Relaxed point defects in Bi2S3 (Pnma)

Each is one defect in a periodic cell, named by the atoms that it adds and removes. Nearby atoms may have rearranged, and its site needn't be the most stable one. Unless it was free, the lattice is the bulk crystal's, which may come from another functional.

One interstitial B atom (BBi24S36, charge +3), loosely relaxed in HSE06:
61
Lattice="0 0 11.0757 11.3604 0 0 0 11.962 0" pbc="T T T"
Bi 7.861 2.966 -0.001
Bi 7.46 6.953 0.339
Bi 7.46 10.949 0.339
S 1.344 6.945 0.714
S 1.342 10.964 0.704
S 1.512 2.968 0.829
S 5.121 6.967 1.404
S 5.124 10.951 1.41
S 4.614 2.978 1.664
Bi 0.136 8.96 1.948
Bi 0.091 0.949 2.03
S 8.037 1.113 1.98
S 8.042 4.838 1.976
Bi 0.081 5.014 2.035
S 8.126 8.953 2.088
B 2.792 2.986 2.273
S 2.447 1.333 3.297
S 2.448 4.628 3.28
S 2.373 8.983 3.465
Bi 5.895 1.021 3.597
Bi 5.902 4.973 3.599
Bi 5.927 8.973 3.56
S 10.885 6.906 4.127
S 10.86 11.04 4.131
S 10.774 2.996 4.209
S 7.079 2.996 4.92
S 7.11 6.982 4.904
S 7.099 10.966 4.901
Bi 1.816 7.139 5.314
Bi 1.796 10.86 5.289
Bi 1.729 2.998 5.387
Bi 9.53 0.998 5.884
Bi 9.538 5.038 5.881
Bi 9.465 8.991 5.917
S 4.286 0.943 6.134
S 4.286 4.973 6.125
S 4.31 8.934 6.153
S 0.639 8.992 6.853
S 0.546 0.985 6.971
S 0.557 5.023 6.962
Bi 5.425 2.964 7.42
Bi 5.492 6.941 7.441
Bi 5.493 10.938 7.432
S 8.993 3.013 7.68
S 9.046 7.044 7.668
S 9.038 10.926 7.666
S 3.217 2.981 8.931
Bi 11.254 3.019 8.946
S 3.246 6.972 8.929
S 3.253 10.953 8.929
Bi 11.249 6.984 9.263
Bi 11.244 10.993 9.259
S 6.233 8.955 9.638
S 6.251 1.042 9.679
S 6.239 4.903 9.679
S 10.098 1.104 10.472
S 10.068 4.944 10.463
S 10.025 8.997 10.464
Bi 3.86 0.957 10.664
Bi 3.856 5.003 10.67
Bi 3.895 8.959 10.703

One interstitial B atom (BBi24S36, charge +2, atomic moments summing to 0.7 μB), relaxed in HSE06:
61
Lattice="0 0 11.0757 11.3604 0 0 0 11.962 0" pbc="T T T"
Bi 7.752 2.973 0.284
Bi 7.452 6.961 0.335
Bi 7.457 10.947 0.334
S 1.344 6.954 0.715
S 1.355 10.957 0.708
S 1.526 2.961 0.796
S 5.119 6.963 1.421
S 5.123 10.959 1.42
S 4.605 2.98 1.666
Bi 0.113 8.963 1.946
Bi 0.075 0.949 1.98
Bi 0.053 5.004 1.99
S 8.102 1.017 2.086
S 8.104 4.938 2.084
S 8.109 8.956 2.095
B 2.783 2.986 2.261
S 2.436 1.344 3.276
S 2.429 4.626 3.254
S 2.382 8.983 3.43
Bi 5.889 1.009 3.616
Bi 5.894 4.985 3.62
Bi 5.905 8.975 3.584
S 10.889 6.888 4.083
S 10.878 11.059 4.099
S 10.769 2.998 4.206
S 7.076 2.997 4.913
S 7.091 7 4.919
S 7.085 10.957 4.921
Bi 1.827 7.128 5.274
Bi 1.814 10.844 5.269
Bi 1.725 3.002 5.383
Bi 9.544 1.002 5.864
Bi 9.549 5.032 5.869
Bi 9.474 8.995 5.906
S 4.296 0.95 6.143
S 4.299 4.954 6.135
S 4.284 8.935 6.143
S 0.665 8.977 6.793
S 0.549 0.994 6.959
S 0.561 5.026 6.953
Bi 5.459 2.956 7.449
Bi 5.479 6.929 7.457
Bi 5.486 10.951 7.453
S 8.969 3.013 7.64
S 9.067 7.061 7.649
S 9.068 10.916 7.651
S 3.24 2.979 8.927
S 3.232 6.989 8.93
S 3.24 10.929 8.931
Bi 11.176 3.019 8.982
Bi 11.27 7.013 9.28
Bi 11.277 10.976 9.274
S 6.266 0.988 9.616
S 6.245 4.957 9.628
S 6.244 8.955 9.642
S 10.066 1.045 10.437
S 10.044 5.005 10.427
S 9.996 9.006 10.478
Bi 3.91 0.945 10.641
Bi 3.894 5.004 10.649
Bi 3.906 8.956 10.712

One interstitial B atom (BBi24S36, charge +1), loosely relaxed in HSE06:
61
Lattice="0 0 11.0757 11.3604 0 0 0 11.962 0" pbc="T T T"
Bi 7.445 2.935 0.319
Bi 7.439 6.963 0.355
Bi 7.486 10.945 0.371
S 1.455 7.087 0.532
S 1.439 10.945 0.605
S 1.281 3.049 0.963
S 5.112 2.949 1.419
S 5.107 6.98 1.449
S 5.13 10.947 1.431
Bi 10.694 5.823 1.609
Bi 0.181 8.997 1.822
Bi 0.14 0.912 1.952
S 8.11 0.975 2.11
S 8.011 4.905 2.098
S 8.106 8.957 2.112
B 0.793 4.061 2.488
S 2.292 4.848 3.314
S 2.427 0.861 3.429
S 2.378 8.878 3.414
Bi 5.902 0.998 3.619
Bi 5.888 8.965 3.602
Bi 5.825 4.962 3.703
S 11.074 3.149 3.807
S 10.809 10.9 4.162
S 10.76 6.942 4.256
S 7.064 3.006 4.946
S 7.066 6.955 4.894
S 7.061 10.974 4.922
Bi 1.924 2.815 5.22
Bi 1.794 6.877 5.17
Bi 1.839 10.842 5.152
Bi 9.573 4.997 5.941
Bi 9.563 8.932 5.875
Bi 9.534 0.868 5.951
S 4.291 0.976 6.184
S 4.265 4.934 6.165
S 4.308 8.915 6.173
S 0.579 1.017 6.879
S 0.571 8.882 6.936
S 0.584 4.891 6.968
Bi 5.429 2.944 7.52
Bi 5.463 6.935 7.501
Bi 5.457 10.906 7.491
S 8.969 6.933 7.647
S 8.993 2.92 7.695
S 9.009 10.971 7.671
S 3.214 2.98 9.026
S 3.253 6.941 8.97
S 3.252 10.941 8.965
Bi 11.209 2.928 9.079
Bi 11.271 7.003 9.06
Bi 11.281 10.96 9.199
S 6.209 0.961 9.649
S 6.24 8.934 9.622
S 6.199 4.97 9.688
S 9.949 4.968 10.286
S 10.01 8.997 10.367
S 10.04 0.946 10.471
Bi 3.881 8.942 10.726
Bi 3.89 0.961 10.772
Bi 3.851 4.97 10.784
